Relaxed structures: Fm-3m NbN(100) on R-3m SrCN2(01-12)

9 cells of NbN(100) on 4 of SrCN2(01-12), with [01-2] along [4-1-3-1]; the film is strained by +3.3% and −3.0% in the plane and +0.2% along its normal. The learned potential PET-MAD placed the film on the substrate, for up to three pairs of terminations. DFT then relaxed up to 6 Å on each side of the interface, with the rest of the substrate held and the rest of the film rigid, and the same atoms of each slab alone.

The strained slab of Fm-3m NbN(100) alone (54 N and 54 Nb atoms), relaxed in r2SCAN+rVV10:
108
Lattice="7.9044 5.533 0 -7.9044 5.533 0 0 0 25.6" pbc="T T F"
N 0.828 2.227 7.129
N 2.629 4.684 7.088
N 6.941 5.31 7.061
N -2.685 8.353 7.147
N -1.737 4.057 7.193
N -4.505 5.934 7.16
N -0.073 6.545 7.229
N 4.341 7.153 7.208
N 1.742 8.973 7.222
Nb -1.349 1.885 7.463
Nb 2.994 2.557 7.461
Nb -3.949 3.82 7.483
Nb 0.465 4.388 7.468
Nb 4.794 4.977 7.455
Nb -6.715 5.592 7.464
Nb -2.311 6.199 7.49
Nb 2.132 6.795 7.485
Nb -0.513 8.749 7.469
Nb 0.963 2.214 9.421
Nb 2.629 4.599 9.413
Nb 7.062 5.258 9.39
Nb -4.314 5.898 9.43
Nb -2.641 8.3 9.428
Nb -1.834 3.946 9.465
N 0.38 4.366 9.547
N 4.832 4.985 9.53
N -6.542 5.543 9.547
Nb 0.118 6.568 9.473
Nb 4.519 7.214 9.459
Nb 1.669 8.838 9.466
N -1.193 1.86 9.562
N 3.119 2.48 9.588
N -4.071 3.753 9.586
N -2.103 6.156 9.574
N 2.339 6.753 9.567
N -0.509 8.657 9.594
N 0.795 2.245 11.647
N 2.566 4.684 11.637
N 6.946 5.313 11.621
N -1.824 4.075 11.67
N -4.479 5.942 11.651
N -0.086 6.563 11.674
N 4.312 7.172 11.663
N -2.73 8.387 11.657
N 1.675 8.995 11.673
Nb -1.407 1.922 11.819
Nb 2.952 2.554 11.848
Nb -4.069 3.82 11.847
Nb 0.348 4.427 11.833
Nb 4.734 5.026 11.832
Nb -6.692 5.629 11.83
Nb -2.293 6.239 11.824
Nb 2.115 6.838 11.806
Nb -0.574 8.729 11.857
N -1.046 1.754 13.902
Nb 1.15 2.061 13.902
N 3.345 2.369 13.902
N -3.681 3.598 13.902
Nb -1.485 3.906 13.902
N 0.71 4.213 13.902
Nb 2.906 4.521 13.902
N 5.102 4.828 13.902
Nb 7.297 5.135 13.902
N -6.316 5.443 13.902
Nb -4.12 5.75 13.902
N -1.924 6.058 13.902
Nb 0.271 6.365 13.902
N 2.467 6.672 13.902
Nb 4.663 6.98 13.902
Nb -2.363 8.209 13.902
N -0.168 8.517 13.902
Nb 2.028 8.824 13.902
N 1.152 2.063 16.066
N -1.483 3.908 16.066
N 2.909 4.522 16.066
N 7.3 5.137 16.066
N -4.117 5.752 16.066
N 0.274 6.367 16.066
N 4.665 6.981 16.066
N -2.361 8.211 16.066
N 2.031 8.826 16.066
Nb -1.043 1.758 16.252
Nb 3.348 2.373 16.252
Nb -3.678 3.602 16.252
Nb 0.714 4.217 16.252
Nb 5.105 4.832 16.252
Nb -6.313 5.447 16.252
Nb -1.921 6.061 16.252
Nb 2.47 6.676 16.252
Nb -0.165 8.521 16.252
Nb 1.152 2.069 18.176
Nb -1.483 3.913 18.176
Nb 2.908 4.528 18.176
Nb 7.3 5.143 18.176
Nb -4.118 5.758 18.176
Nb 0.274 6.372 18.176
Nb 4.665 6.987 18.176
Nb -2.361 8.217 18.176
Nb 2.03 8.832 18.176
N -1.043 1.76 18.445
N 3.349 2.374 18.445
N -3.678 3.604 18.445
N 0.714 4.219 18.445
N 5.105 4.833 18.445
N -6.312 5.448 18.445
N -1.921 6.063 18.445
N 2.47 6.678 18.445
N -0.164 8.522 18.445
